Relaxed crystal structures

Fe3Zn (Fm-3m), relaxed in r2SCAN:
{"group": "Fm-3m", "cell": {"a": 5.793}, "sites": [["Fe", "4a", 0, 0, 0], ["Fe", "8c", 0.25, 0.25, 0.25], ["Zn", "4b", 0.5, 0.5, 0.5]]}

Fe3Zn (Fm-3m), relaxed in OFR2:
{"group": "Fm-3m", "cell": {"a": 5.719}, "sites": [["Fe", "4a", 0, 0, 0], ["Fe", "8c", 0.25, 0.25, 0.25], ["Zn", "4b", 0.5, 0.5, 0.5]]}

Fe3Pd (P4/mmm), relaxed in r2SCAN:
{"group": "P4/mmm", "cell": {"a": 2.921, "c": 6.006}, "sites": [["Pd", "1a", 0, 0, 0], ["Fe", "2h", 0.5, 0.5, 0.2712], ["Fe", "1b", 0, 0, 0.5]]}

Fe3Co (P4/mmm), relaxed in r2SCAN:
{"group": "P4/mmm", "cell": {"a": 2.834, "c": 5.73}, "sites": [["Co", "1a", 0, 0, 0], ["Fe", "2h", 0.5, 0.5, 0.2451], ["Fe", "1b", 0, 0, 0.5]]}

Fe3Pd (P4/mmm), relaxed in r2SCAN:
{"group": "P4/mmm", "cell": {"a": 2.788, "c": 13.166}, "sites": [["Fe", "1a", 0, 0, 0], ["Pd", "2h", 0.5, 0.5, 0.1399], ["Fe", "2g", 0, 0, 0.272], ["Fe", "2h", 0.5, 0.5, 0.3874], ["Fe", "1b", 0, 0, 0.5]]}

Fe3Pt (P4/mmm), relaxed in r2SCAN:
{"group": "P4/mmm", "cell": {"a": 2.799, "c": 13.141}, "sites": [["Fe", "1a", 0, 0, 0], ["Pt", "2h", 0.5, 0.5, 0.1411], ["Fe", "2g", 0, 0, 0.2725], ["Fe", "2h", 0.5, 0.5, 0.3879], ["Fe", "1b", 0, 0, 0.5]]}

Fe3Pd (P4/nmm), relaxed in r2SCAN:
{"group": "P4/nmm", "origin": 2, "cell": {"a": 2.887, "c": 12.309}, "sites": [["Fe", "2c", 0.25, 0.25, 0.0581], ["Fe", "2c", 0.25, 0.25, 0.8269], ["Pd", "2c", 0.25, 0.25, 0.3067], ["Fe", "2c", 0.25, 0.25, 0.5559]]}

Fe3Pd (Pm-3n), relaxed in r2SCAN:
{"group": "Pm-3n", "cell": {"a": 4.71}, "sites": [["Fe", "6c", 0.25, 0, 0.5], ["Pd", "2a", 0, 0, 0]]}
